Relaxed structures: Im-3m Li(110) on P6/mmm LaZn5(11-21)

16 cells of Li(110) on 3 of LaZn5(11-21), with [1-10] along [11-2-6]; the film is strained by +1.4% and +1.1% in the plane and −0.9% along its normal. The learned potential PET-MAD placed the film on the substrate, for up to three pairs of terminations. DFT then relaxed up to 6 Å on each side of the interface, with the rest of the substrate held and the rest of the film rigid, and the same atoms of each slab alone.

The interface (La18Li80Zn90), relaxed in r2SCAN+rVV10:
188
Lattice="-7.2571 6.8255 0 -6.0007 -13.651 0 0 0 38.4" pbc="T T F"
Zn -7.72 -10.001 7.603
Zn -10.181 -5.342 7.608
Zn -3.343 -5.342 7.608
Zn -8.139 -3.175 7.603
Zn -3.762 1.483 7.608
Zn -8.557 3.65 7.603
La -5.56 -7.642 7.708
La -5.979 -0.817 7.708
La -6.398 6.009 7.708
Zn -5.372 -11.142 7.773
Zn -8.896 -7.613 7.774
Zn -5.791 -4.317 7.773
Zn -9.315 -0.787 7.774
Zn -2.476 -0.787 7.774
Zn -6.21 2.509 7.773
Zn -10.461 -3.029 8.742
Zn -3.623 -3.029 8.742
Zn -4.041 3.796 8.742
La -8.127 -5.223 9.92
La -8.546 1.602 9.92
La -1.707 1.602 9.92
Zn -5.526 -9.765 9.996
Zn -7.86 -8.646 9.952
Zn -10.277 -7.544 9.994
Zn -3.439 -7.544 9.994
Zn -11.537 -5.281 9.952
Zn -4.699 -5.281 9.952
Zn -5.944 -2.939 9.996
Zn -8.279 -1.82 9.952
Zn -1.441 -1.82 9.952
Zn -3.858 -0.718 9.994
Zn -5.118 1.544 9.952
Zn -6.363 3.887 9.996
Zn -5.783 -7.428 11.095
Zn -6.202 -0.603 11.095
Zn -6.62 6.223 11.095
Zn -5.575 -11.901 12.2
Zn -6.855 -9.643 12.217
Zn -8.143 -7.363 12.203
Zn -10.476 -6.224 12.217
Zn -3.637 -6.224 12.217
Zn -5.994 -5.076 12.2
La -10.661 -2.836 12.217
Zn -7.274 -2.817 12.217
La -3.823 -2.836 12.217
Zn -8.562 -0.537 12.203
Zn -1.724 -0.537 12.203
Zn -4.056 0.602 12.217
Zn -6.413 1.75 12.2
Zn -7.693 4.008 12.217
La -4.242 3.989 12.217
Zn -8.35 -5.01 13.319
Zn -8.769 1.816 13.319
Zn -1.93 1.816 13.319
Zn -5.791 -10.632 14.455
Zn -8.141 -9.495 14.455
Zn -9.42 -7.219 14.455
La -6.001 -7.219 14.455
Zn -10.699 -4.944 14.455
Zn -3.861 -4.944 14.455
Zn -6.21 -3.807 14.455
Zn -8.559 -2.669 14.455
Zn -1.721 -2.669 14.455
Zn -9.839 -0.394 14.455
La -6.42 -0.394 14.455
Zn -3 -0.394 14.455
Zn -4.28 1.881 14.455
Zn -6.629 3.019 14.455
La -6.838 6.432 14.455
Zn -10.497 -9.411 15.588
Zn -10.921 -2.589 15.586
Zn -4.088 -2.596 15.586
La -8.132 -11.641 16.708
Zn -6.063 -9.353 16.685
Zn -10.711 -7.026 16.677
Zn -3.869 -7.022 16.677
Zn -12.025 -4.779 16.724
La -8.542 -4.831 16.703
Zn -6.48 -2.525 16.682
Zn -8.796 -1.35 16.725
Zn -1.969 -1.369 16.718
Zn -4.285 -0.204 16.697
La -8.977 2.005 16.709
Zn -5.583 2.061 16.722
Zn -6.893 4.294 16.705
Zn -8.376 -8.169 16.761
Zn -5.188 -4.779 16.763
Zn -6.219 -7.002 17.835
Zn -6.616 -0.16 17.84
Zn -7.072 6.626 17.839
La -10.691 -9.167 18.844
La -11.149 -2.354 18.83
La -4.325 -2.396 18.838
Zn -10.942 -5.765 18.936
Zn -7.748 -2.381 18.942
Zn -7.308 -9.227 18.986
Zn -4.074 -5.789 18.981
Zn -4.527 1.107 18.971
Zn -8.222 4.453 18.971
Zn -6.022 -11.58 19.122
Zn -8.885 -0.097 19.124
Zn -2.141 -0.103 19.107
Zn -6.855 2.163 19.106
Zn -8.429 -6.876 19.283
Zn -6.482 -4.795 19.281
Zn -8.99 -4.415 19.851
Zn -2.026 -4.504 19.963
Zn -2.474 2.305 19.956
Li -5.91 -7.304 20.6
Li -0.077 -0.128 20.747
Li -6.705 0.095 20.747
Li -8.424 -8.698 21.343
Li -10.407 -6.898 21.333
Li -4.66 -4.717 21.338
Li -6.543 -2.822 21.337
Li -3.635 0.121 21.302
Li -7.172 3.653 21.297
Li -6.546 -10.526 21.442
Li -11.219 -4.419 21.365
Li -2.452 -2.366 21.437
Li -9.081 -2.194 21.366
Li -9.991 0.335 21.433
Li -4.641 2.587 21.431
Li -7.787 -5.522 21.751
Li -7.93 1.777 23.328
Li -1.831 0.985 23.364
Li -6.034 -7.171 23.617
Li -4.459 -1.661 23.588
Li -5.435 4.563 23.576
Li -9.523 -3.903 23.689
Li -8.543 -9.915 23.804
Li -12.153 -6.193 23.759
Li -3.461 -4.52 23.8
Li -7.39 -1.129 23.76
Li -5.325 -10.017 23.873
Li -9.059 -6.905 23.93
Li -6.495 -4.175 23.931
Li -1.195 -1.934 23.914
Li -10.416 -0.898 23.867
Li -4.988 1.337 23.922
Li -6.576 -11.495 26.202
Li -4.168 -8.936 26.202
Li -7.186 -8.509 26.202
Li -10.204 -8.082 26.202
Li -4.779 -5.949 26.202
Li -7.797 -5.523 26.202
Li -10.815 -5.096 26.202
Li -2.372 -3.39 26.202
Li -5.39 -2.963 26.202
Li -8.408 -2.537 26.202
Li -2.982 -0.404 26.202
Li -6 0.023 26.202
Li -9.018 0.449 26.202
Li -3.593 2.583 26.202
Li -6.611 3.009 26.202
Li -7.221 5.995 26.202
Li -5.365 -10.217 28.603
Li -8.383 -9.791 28.603
Li -5.976 -7.231 28.603
Li -8.994 -6.804 28.603
Li -12.011 -6.378 28.603
Li -3.568 -4.671 28.603
Li -6.586 -4.245 28.603
Li -9.604 -3.818 28.603
Li -1.161 -2.112 28.603
Li -4.179 -1.685 28.603
Li -7.197 -1.259 28.603
Li -10.215 -0.832 28.603
Li -1.772 0.874 28.603
Li -4.79 1.301 28.603
Li -7.808 1.728 28.603
Li -5.4 4.287 28.603
Li -6.579 -11.487 30.952
Li -4.171 -8.928 30.952
Li -7.189 -8.501 30.952
Li -10.207 -8.074 30.952
Li -4.782 -5.941 30.952
Li -7.8 -5.515 30.952
Li -10.818 -5.088 30.952
Li -2.375 -3.382 30.952
Li -5.393 -2.955 30.952
Li -8.411 -2.529 30.952
Li -2.985 -0.396 30.952
Li -6.003 0.031 30.952
Li -9.021 0.458 30.952
Li -3.596 2.591 30.952
Li -6.614 3.017 30.952
Li -7.224 6.003 30.952

The strained slab of Im-3m Li(110) alone (Li80), relaxed in r2SCAN+rVV10:
80
Lattice="-7.2571 6.8255 0 -6.0007 -13.651 0 0 0 23.04" pbc="T T F"
Li -6.582 -11.488 6.773
Li -4.174 -8.929 6.773
Li -7.192 -8.502 6.773
Li -10.21 -8.076 6.773
Li -4.785 -5.943 6.773
Li -7.803 -5.516 6.773
Li -10.821 -5.089 6.773
Li -2.377 -3.383 6.773
Li -5.395 -2.956 6.773
Li -8.413 -2.53 6.773
Li -2.988 -0.397 6.773
Li -6.006 0.03 6.773
Li -9.024 0.456 6.773
Li -3.599 2.589 6.773
Li -6.617 3.016 6.773
Li -7.227 6.002 6.773
Li -5.369 -10.217 9.12
Li -8.387 -9.791 9.12
Li -5.98 -7.231 9.12
Li -8.998 -6.805 9.12
Li -12.016 -6.378 9.12
Li -3.572 -4.672 9.12
Li -6.59 -4.245 9.12
Li -9.608 -3.818 9.12
Li -1.165 -2.112 9.12
Li -4.183 -1.685 9.12
Li -7.201 -1.259 9.12
Li -10.219 -0.832 9.12
Li -1.776 0.874 9.12
Li -4.794 1.301 9.12
Li -7.812 1.727 9.12
Li -5.404 4.287 9.12
Li -6.578 -11.498 11.517
Li -4.17 -8.938 11.517
Li -7.188 -8.512 11.517
Li -10.206 -8.085 11.517
Li -4.781 -5.952 11.517
Li -7.799 -5.526 11.517
Li -10.817 -5.099 11.517
Li -2.373 -3.393 11.517
Li -5.391 -2.966 11.517
Li -8.409 -2.539 11.517
Li -2.984 -0.407 11.517
Li -6.002 0.02 11.517
Li -9.02 0.447 11.517
Li -3.595 2.58 11.517
Li -6.613 3.006 11.517
Li -7.223 5.992 11.517
Li -5.367 -10.22 13.918
Li -8.385 -9.793 13.918
Li -5.977 -7.234 13.918
Li -8.995 -6.807 13.918
Li -12.013 -6.381 13.918
Li -3.57 -4.674 13.918
Li -6.588 -4.248 13.918
Li -9.606 -3.821 13.918
Li -1.163 -2.115 13.918
Li -4.181 -1.688 13.918
Li -7.199 -1.262 13.918
Li -10.217 -0.835 13.918
Li -1.773 0.872 13.918
Li -4.791 1.298 13.918
Li -7.809 1.725 13.918
Li -5.402 4.284 13.918
Li -6.581 -11.49 16.267
Li -4.173 -8.93 16.267
Li -7.191 -8.504 16.267
Li -10.209 -8.077 16.267
Li -4.784 -5.944 16.267
Li -7.802 -5.518 16.267
Li -10.82 -5.091 16.267
Li -2.377 -3.385 16.267
Li -5.394 -2.958 16.267
Li -8.412 -2.531 16.267
Li -2.987 -0.398 16.267
Li -6.005 0.028 16.267
Li -9.023 0.455 16.267
Li -3.598 2.588 16.267
Li -6.616 3.014 16.267
Li -7.226 6.001 16.267

The interface (La18Li80Zn90), relaxed in r2SCAN+rVV10:
188
Lattice="-7.2571 6.8255 0 -6.0007 -13.651 0 0 0 38.4" pbc="T T F"
Zn -10.367 -3.129 7.394
Zn -3.529 -3.129 7.394
Zn -3.948 3.696 7.394
Zn -10.291 -7.494 8.05
Zn -3.453 -7.494 8.05
Zn -3.872 -0.668 8.05
Zn -5.58 -9.751 8.052
Zn -7.9 -8.721 8.123
Zn -11.472 -5.246 8.124
La -8.113 -5.239 8.065
Zn -4.634 -5.246 8.124
Zn -5.999 -2.925 8.052
Zn -8.318 -1.895 8.123
Zn -1.48 -1.895 8.123
La -8.532 1.587 8.065
Zn -5.052 1.58 8.124
La -1.694 1.587 8.065
Zn -6.417 3.9 8.052
Zn -5.78 -7.432 9.185
Zn -6.199 -0.607 9.185
Zn -6.618 6.219 9.185
Zn -5.582 -11.921 10.357
Zn -6.866 -9.669 10.369
Zn -8.122 -7.354 10.359
Zn -10.45 -6.212 10.37
Zn -3.612 -6.212 10.37
Zn -6.001 -5.095 10.357
La -10.714 -2.786 10.43
Zn -7.285 -2.843 10.369
La -3.876 -2.786 10.43
Zn -8.541 -0.528 10.359
Zn -1.703 -0.528 10.359
Zn -4.031 0.614 10.37
Zn -6.42 1.73 10.357
Zn -7.703 3.982 10.369
La -4.295 4.04 10.43
Zn -8.343 -5.018 11.487
Zn -8.762 1.808 11.487
Zn -1.923 1.808 11.487
Zn -5.791 -10.632 12.618
Zn -8.141 -9.495 12.618
Zn -9.42 -7.219 12.618
La -6.001 -7.219 12.618
Zn -10.699 -4.944 12.618
Zn -3.861 -4.944 12.618
Zn -6.21 -3.807 12.618
Zn -8.559 -2.669 12.618
Zn -1.721 -2.669 12.618
Zn -9.839 -0.394 12.618
La -6.42 -0.394 12.618
Zn -3 -0.394 12.618
Zn -4.28 1.881 12.618
Zn -6.629 3.019 12.618
La -6.838 6.432 12.618
Zn -10.909 -2.603 13.754
Zn -4.07 -2.603 13.754
Zn -4.489 4.222 13.754
La -8.154 -11.62 14.888
Zn -6.025 -9.356 14.889
Zn -8.365 -8.231 14.865
Zn -10.709 -7.079 14.89
Zn -3.869 -7.053 14.875
Zn -11.989 -4.789 14.873
La -8.585 -4.79 14.86
Zn -5.151 -4.789 14.867
Zn -6.45 -2.528 14.875
Zn -8.789 -1.387 14.868
Zn -1.95 -1.39 14.875
Zn -4.281 -0.232 14.886
La -8.999 2.039 14.861
Zn -5.554 2.032 14.863
Zn -6.841 4.303 14.891
Zn -13.087 -6.978 16.006
Zn -6.235 -6.999 15.995
Zn -6.646 -0.167 15.992
Zn -8.633 -6.932 17.069
Zn -10.958 -5.766 17.112
Zn -4.111 -5.759 17.134
Zn -6.458 -4.613 17.1
La -11.13 -2.353 17.115
Zn -7.747 -2.353 17.137
La -4.326 -2.388 17.119
Zn -9.044 -0.087 17.105
Zn -6.857 2.224 17.064
Zn -8.157 4.482 17.116
Zn -6.02 -11.425 17.152
La -10.695 -9.229 17.172
Zn -7.323 -9.188 17.171
Zn -2.213 -0.106 17.156
Zn -4.52 1.062 17.167
Zn -8.397 -11.392 18.284
Zn -8.824 -4.574 18.258
Zn -9.227 2.269 18.257
La -6.49 -6.805 19.213
La -6.85 0.078 19.208
La -6.024 -13.615 19.309
Zn -9.987 -6.798 19.302
Zn -7.088 3.55 19.298
Zn -3.059 -6.767 19.396
Zn -11.2 -4.424 19.375
Zn -6.692 -3.366 19.389
Zn -2.257 -2.192 19.378
Zn -6.26 -10.169 19.459
Zn -4.33 -4.507 19.486
Zn -9.016 -2.219 19.482
Zn -3.5 0.041 19.461
Zn -8.64 -9.125 19.603
Zn -4.668 2.365 19.609
Li -5.062 4.757 20.759
Li -9.291 -4.565 21.003
Li -2.015 -4.095 21
Li -4.589 -2.403 20.988
Li -11.128 -2.09 20.993
Li -8.412 -11.369 21.167
Li -5.192 -11.549 21.723
Li -9.066 -7.318 21.67
Li -4.143 -5.997 21.731
Li -6.598 -4.888 21.709
Li -7.508 -2.319 21.729
Li -2.058 -0.907 21.719
Li -8.785 0.054 21.702
Li -6.525 2.669 21.668
Li -6.696 -8.889 21.765
Li -4.79 0.426 21.765
Li -11.017 -6.568 23.794
Li -4.275 4.012 23.767
Li -7.368 4.601 23.773
Li -6.771 -12.908 23.939
Li -4.984 -7.427 23.969
Li -7.771 -6.888 24.049
Li -2.462 -4.83 23.991
Li -8.587 -4.06 23.998
Li -11.521 -3.443 24.047
Li -3.256 -1.941 24.04
Li -6.131 -1.376 23.966
Li -7.339 -10.047 24.148
Li -5.444 -4.303 24.108
Li -9.281 -1.112 24.11
Li -3.65 1.111 24.147
Li -6.84 1.376 24.057
Li -5.498 -11.699 26.441
Li -8.516 -11.273 26.441
Li -6.109 -8.713 26.441
Li -9.127 -8.287 26.441
Li -12.145 -7.86 26.441
Li -3.701 -6.154 26.441
Li -6.719 -5.727 26.441
Li -9.737 -5.3 26.441
Li -4.312 -3.167 26.441
Li -7.33 -2.741 26.441
Li -10.348 -2.314 26.441
Li -1.905 -0.608 26.441
Li -4.923 -0.181 26.441
Li -7.941 0.245 26.441
Li -5.533 2.805 26.441
Li -8.551 3.232 26.441
Li -6.695 -12.981 28.842
Li -7.305 -9.995 28.842
Li -10.323 -9.568 28.842
Li -4.898 -7.435 28.842
Li -7.916 -7.009 28.842
Li -10.934 -6.582 28.842
Li -2.491 -4.876 28.842
Li -5.509 -4.449 28.842
Li -8.527 -4.023 28.842
Li -11.545 -3.596 28.842
Li -3.101 -1.89 28.842
Li -6.119 -1.463 28.842
Li -9.137 -1.036 28.842
Li -3.712 1.097 28.842
Li -6.73 1.523 28.842
Li -7.34 4.509 28.842
Li -5.501 -11.691 31.191
Li -8.519 -11.265 31.191
Li -6.112 -8.705 31.191
Li -9.13 -8.279 31.191
Li -12.148 -7.852 31.191
Li -3.704 -6.146 31.191
Li -6.722 -5.719 31.191
Li -9.74 -5.292 31.191
Li -4.315 -3.159 31.191
Li -7.333 -2.733 31.191
Li -10.351 -2.306 31.191
Li -1.908 -0.6 31.191
Li -4.926 -0.173 31.191
Li -7.944 0.253 31.191
Li -5.536 2.813 31.191
Li -8.554 3.239 31.191
